Relaxed point defects in BaAcAgTe3 (Pnma)

Each is one defect in a periodic cell, named by the atoms that it adds and removes. Nearby atoms may have rearranged, and its site needn't be the most stable one. Unless it was free, the lattice is the bulk crystal's, which may come from another functional.

One Te vacancy (Ac12Ag12Ba12Te35), relaxed in r2SCAN+rVV10:
71
Lattice="12.2088 0 0 12.2088 14.0201 0 12.2088 0 15.0809" pbc="T T T"
Ba 3.391 1.168 0.005
Te 13.324 3.497 1.476
Te 13.32 8.178 1.453
Te 13.324 12.86 1.476
Te 5.502 3.5 1.702
Te 17.711 8.178 1.695
Te 17.711 12.857 1.702
Te 9.297 1.168 2.559
Te 9.271 5.837 2.551
Te 21.48 10.52 2.551
Ag 15.409 3.494 3.371
Ag 15.401 8.178 3.353
Ag 15.409 12.863 3.371
Ac 12.421 1.168 3.62
Ac 12.401 5.851 3.594
Ac 12.401 10.506 3.594
Ac 6.298 1.168 3.948
Ac 18.489 5.838 3.951
Ac 18.489 10.519 3.951
Ag 9.293 3.502 4.238
Ag 21.501 8.178 4.216
Ag 21.502 12.855 4.238
Te 15.377 5.84 5.029
Te 15.377 10.517 5.029
Te 15.406 1.168 5.079
Te 11.636 3.524 5.852
Te 23.822 8.178 5.853
Te 23.845 12.833 5.852
Te 19.396 3.49 6.121
Te 19.402 8.178 6.091
Te 19.396 12.866 6.121
Ba 9.616 1.168 7.492
Ba 21.706 5.845 7.511
Ba 21.706 10.512 7.511
Ba 14.885 3.511 7.623
Ba 14.896 8.178 7.59
Ba 27.094 12.845 7.623
Te 17.203 5.823 9.006
Te 17.203 10.534 9.006
Te 12.772 5.849 9.24
Te 24.981 10.508 9.24
Te 12.882 1.168 9.287
Te 21.205 3.481 10.058
Te 21.221 8.178 10.079
Te 21.205 12.876 10.058
Ag 15.801 1.168 10.291
Ag 15.097 5.823 10.89
Ag 27.305 10.534 10.89
Ac 18.082 3.464 11.139
Ac 18.104 8.178 11.138
Ac 30.291 12.892 11.139
Ac 24.211 3.5 11.488
Ac 24.206 8.178 11.496
Ac 24.211 12.857 11.488
Ag 21.196 5.823 11.734
Ag 21.196 10.534 11.734
Ag 21.199 1.168 11.754
Te 15.112 3.475 12.507
Te 27.329 8.178 12.536
Te 27.321 12.882 12.507
Te 18.901 1.168 13.415
Te 18.87 5.81 13.367
Te 31.079 10.547 13.367
Te 23.29 1.168 13.635
Te 23.278 5.841 13.63
Te 23.278 10.516 13.63
Ba 21.003 3.503 15.065
Ba 27.809 5.823 15.072
Ba 20.97 8.178 15.056
Ba 27.809 10.534 15.072
Ba 33.212 12.854 15.065
